Relaxed point defects in GaAl3Ag2Na2O8 (P1)

Each is one defect in a periodic cell, named by the atoms that it adds and removes. Nearby atoms may have rearranged, and its site needn't be the most stable one. Unless it was free, the lattice is the bulk crystal's, which may come from another functional.

Be in place of one Al atom (Ag8Al11BeGa4Na8O32, charge +1, atomic moments summing to 1.9 μB), relaxed in r2SCAN:
64
Lattice="5.3253 -5.4494 -6.9996 -5.3174 5.4571 -7.0145 5.3312 5.4628 7.0085" pbc="T T T"
O -0.37 0.767 -12.82
Al 0.002 1.707 -11.365
O 1.737 1.575 -11.014
O -0.935 1.184 -9.975
Al 2.69 1.058 -9.619
O 2.316 -0.638 -9.281
O 2.348 2.137 -8.241
Al 2.688 -1.682 -7.902
Na -0.045 1.796 -7.946
Al -2.683 3.768 -7.926
Be 2.703 3.755 -7.903
O -0.934 3.903 -7.656
O 4.426 -1.611 -7.607
O 4.347 3.881 -7.6
O 1.863 -1.096 -6.452
O 1.88 4.184 -6.524
O -3.519 4.251 -6.449
Ag 2.447 1.377 -6.214
Ga 0.052 4.422 -6.186
Ga 5.319 -1.01 -6.118
Ga 5.323 4.445 -6.126
O -0.336 6.212 -5.851
O -0.37 0.786 -5.849
O 4.878 0.761 -5.82
O -0.384 3.398 -4.699
O 4.914 3.378 -4.667
O 4.921 -2.045 -4.633
Al -0.014 1.697 -4.375
Al 5.298 1.666 -4.359
Al 0.044 7.149 -4.399
Na 2.598 -1.728 -4.348
Na -2.722 3.687 -4.349
Na 2.609 3.755 -4.331
O 1.739 1.534 -4.08
O 1.769 6.976 -4.065
O 7.026 1.481 -3.988
O 4.351 1.123 -2.978
O -0.936 1.152 -2.985
O -0.917 6.689 -2.999
Ag -0.022 4.44 -2.664
Ag 5.483 -1.015 -2.618
Al 2.628 0.99 -2.637
Al 8.003 0.991 -2.592
Ag 5.31 4.423 -2.638
Al 2.675 6.479 -2.63
O 2.145 -0.673 -2.279
O 2.315 4.79 -2.268
O 7.734 -0.733 -2.2
O 2.266 2.063 -1.271
O 2.246 7.539 -1.275
O 7.598 2.079 -1.242
Na -0.05 1.727 -0.905
Na 5.25 1.732 -0.927
Al 2.674 3.752 -0.887
Na -0.101 7.175 -0.875
O 4.417 3.841 -0.567
O 1.814 4.256 0.567
Ag 7.903 0.962 0.794
Ag 2.573 6.558 0.835
Ag 2.583 1.082 0.856
Ga 5.374 4.477 0.865
O 5.007 3.433 2.368
Na 2.608 3.704 2.641
Ag 5.045 4.261 4.436

Be in place of one Al atom (Ag8Al11BeGa4Na8O32, atomic moments summing to 0.9 μB), loosely relaxed in r2SCAN:
64
Lattice="5.3253 -5.4494 -6.9996 -5.3174 5.4571 -7.0145 5.3312 5.4628 7.0085" pbc="T T T"
O -0.492 0.776 -12.834
Al -0.047 1.707 -11.39
O 1.681 1.536 -11.055
O -0.991 1.209 -9.993
Al 2.696 1.031 -9.696
O 2.329 -0.665 -9.304
O 2.311 2.068 -8.299
Al 2.703 -1.694 -7.915
Na -0.049 1.738 -7.913
Al -2.668 3.776 -7.894
Al 2.681 3.757 -7.908
O 4.44 -1.582 -7.622
O -0.929 3.882 -7.576
O 4.425 3.883 -7.622
O 1.842 -1.215 -6.458
O -3.519 4.306 -6.441
O 1.835 4.254 -6.449
Ag 2.617 1.071 -6.165
Ga 5.344 -1.01 -6.123
Ga 0.026 4.473 -6.105
Ga 5.319 4.479 -6.125
O -0.367 0.718 -5.815
O 4.987 0.781 -5.833
O -0.246 6.281 -5.786
O 4.856 -2.053 -4.678
O -0.422 3.378 -4.682
O 4.908 3.412 -4.673
Al -0.003 1.682 -4.373
Al 5.323 1.717 -4.366
Na -2.724 3.702 -4.365
Be 0.015 7.154 -4.372
Na 2.526 -1.753 -4.314
Na 2.605 3.718 -4.333
O 1.722 1.56 -4.023
O 7.046 1.581 -3.99
O 1.648 6.993 -4.025
O -0.927 6.668 -3.111
O -0.939 1.153 -2.982
O 4.366 1.196 -2.987
Ag -0.039 4.558 -2.71
Ag 5.293 -1.035 -2.643
Al 2.648 1.027 -2.622
Al 8.002 1.017 -2.621
Ag 5.317 4.47 -2.633
Al 2.621 6.488 -2.634
O 2.265 -0.657 -2.264
O 7.621 -0.669 -2.279
O 2.295 4.794 -2.253
O 2.244 7.553 -1.262
O 2.27 2.061 -1.234
O 7.643 2.051 -1.215
Na -0.08 7.185 -0.964
Na -0.056 1.726 -0.908
Na 5.272 1.744 -0.923
Al 2.675 3.749 -0.88
O 4.418 3.845 -0.588
O 1.835 4.238 0.59
Ag 2.615 6.538 0.846
Ag 2.789 1.064 0.901
Ag 7.71 1.2 0.942
Ga 5.355 4.385 0.906
O 4.977 3.303 2.341
Na 2.663 3.644 2.656
Ag 5.241 4.28 4.299

Be in place of one Al atom (Ag20Al29BeGa10Na20O80, charge -1), relaxed in r2SCAN:
160
Lattice="-10.6594 -5.4695 -7.0129 -10.6673 -5.4772 7.0013 -5.3184 10.9094 6.9966" pbc="T T T"
O -11.052 -4.716 -5.843
Al -10.687 -3.773 -4.387
O -8.978 -3.916 -4.029
O -11.639 -4.278 -3.001
Ag -10.673 -1.037 -2.674
Ag -16.011 -6.522 -2.645
Al -13.348 -4.455 -2.646
Al -13.346 1.015 -2.643
O -13.692 -6.148 -2.296
O -13.7 -0.677 -2.279
O -8.372 -0.685 -2.289
O -13.753 -3.408 -1.28
O -8.373 -3.411 -1.288
O -13.732 2.062 -1.272
Al -18.653 -7.207 -0.895
Na -16.058 -3.792 -0.906
Na -10.686 -3.754 -0.948
Al -13.326 -1.733 -0.909
Al -7.983 -1.729 -0.915
Na -10.72 1.752 -0.913
O -16.917 -7.099 -0.606
O -16.907 -1.668 -0.602
O -11.586 -1.647 -0.615
O -6.249 -1.611 -0.608
O -14.165 -6.673 0.535
O -8.842 -1.248 0.547
O -19.509 -6.715 0.564
O -14.165 -1.24 0.557
O -3.513 -1.225 0.568
O -14.174 4.224 0.555
Ag -18.689 -4.437 0.846
Ag -13.381 -4.419 0.84
Ag -13.37 1.057 0.832
Ag -8.053 1.057 0.835
Ag -2.727 1.066 0.842
Ga -15.982 -6.58 0.907
Ga -15.979 -1.063 0.863
Ga -10.651 -1.052 0.855
Ga -5.324 -1.039 0.868
Ga -15.979 4.413 0.856
Ga -10.646 4.486 0.907
O -16.359 -4.768 1.183
O -11.022 -4.712 1.16
O -16.354 0.723 1.16
O -11.028 0.73 1.163
O -5.707 0.745 1.172
O -21.796 -7.559 2.307
O -16.374 -7.644 2.329
O -16.422 -2.112 2.315
O -11.092 -2.087 2.319
O -5.768 -2.08 2.329
O -16.425 3.361 2.31
O -11.087 3.361 2.316
O -5.779 3.379 2.322
Na -18.636 -7.312 2.65
Al -21.341 -3.785 2.615
Al -16.006 -3.811 2.626
Al -10.672 -3.78 2.625
Al -15.999 1.67 2.614
Al -10.673 1.679 2.62
Al -5.357 1.688 2.629
Na -18.713 3.675 2.646
Na -13.363 3.699 2.647
Na -18.714 -1.792 2.659
Na -13.387 -1.777 2.659
Na -8.063 -1.765 2.66
Na -8.09 3.701 2.659
Na -2.753 3.701 2.659
O -19.622 -3.932 2.973
O -14.281 -3.921 2.98
O -8.951 -3.922 2.978
O -19.605 1.521 2.968
O -14.277 1.536 2.971
O -8.952 1.521 2.981
O -3.636 1.549 2.981
O -9.036 6.965 2.983
O -11.595 6.668 3.907
O -22.301 -4.289 3.997
O -16.96 -4.3 4.012
O -11.625 -4.28 4.011
O -22.277 1.161 4.001
O -16.948 1.159 3.999
O -11.624 1.164 4.007
O -6.299 1.175 4.017
O -6.327 6.639 3.994
Ag -16.036 -6.614 4.28
Ag -16.01 -1.062 4.341
Ag -15.981 4.425 4.329
Ag -10.687 4.558 4.301
Al -13.277 6.47 4.309
Al -8.061 6.464 4.335
Al -18.673 -4.474 4.355
Al -13.341 -4.464 4.366
Ag -21.342 -1.058 4.36
Ag -10.677 -1.046 4.353
Al -18.663 0.991 4.36
Al -13.337 1.004 4.363
Al -8.011 0.999 4.374
Ag -5.373 4.439 4.351
O -13.7 -6.146 4.734
O -19.016 -0.701 4.715
O -13.696 -0.685 4.726
O -8.366 -0.69 4.738
O -13.677 4.782 4.71
O -8.348 4.762 4.737
O -19.075 -3.431 5.724
O -13.746 -3.41 5.73
O -8.42 -3.411 5.743
O -19.048 2.035 5.728
O -8.406 2.041 5.745
O -13.736 2.056 5.726
O -8.403 7.508 5.737
Na -10.728 7.179 5.998
Na -16.058 -3.778 6.072
Na -10.711 -3.753 6.092
Al -23.978 -1.731 6.103
Al -18.663 -1.748 6.1
Al -13.331 -1.732 6.104
Na -21.363 1.694 6.118
Na -16.064 1.706 6.079
Na -10.714 1.735 6.073
Al -18.642 3.719 6.085
Al -13.316 3.741 6.09
Al -7.989 3.724 6.109
Na -5.406 7.169 6.069
Al -7.988 9.188 6.098
O -16.92 -1.663 6.391
O -22.247 -1.619 6.418
O -11.593 -1.639 6.404
O -16.902 3.825 6.375
O -11.58 3.825 6.398
O -6.249 9.283 6.398
O -19.511 -1.278 7.556
O -14.189 -1.24 7.559
O -14.175 4.215 7.555
O -8.836 4.206 7.576
Ag -13.389 1.052 7.846
Ag -13.364 6.509 7.824
Ag -8.052 6.512 7.83
Ga -16.005 -1.053 7.863
Ga -10.659 -1.045 7.875
Ag -23.901 1.025 7.888
Ag -18.812 1.075 7.928
Ga -15.989 4.406 7.861
Ga -10.649 4.418 7.863
O -16.37 0.731 8.153
O -11.038 0.743 8.169
O -21.649 0.776 8.223
O -11.017 6.206 8.159
O -16.452 3.365 9.312
O -11.099 3.379 9.327
Be -21.325 1.649 9.632
Al -16.037 1.668 9.617
Al -10.667 7.135 9.626
Na -18.825 3.611 9.655
Na -13.398 3.686 9.656
O -14.31 1.534 9.987
Ag -16.015 4.398 11.339
Al -13.332 6.46 11.372
O -13.693 4.768 11.725
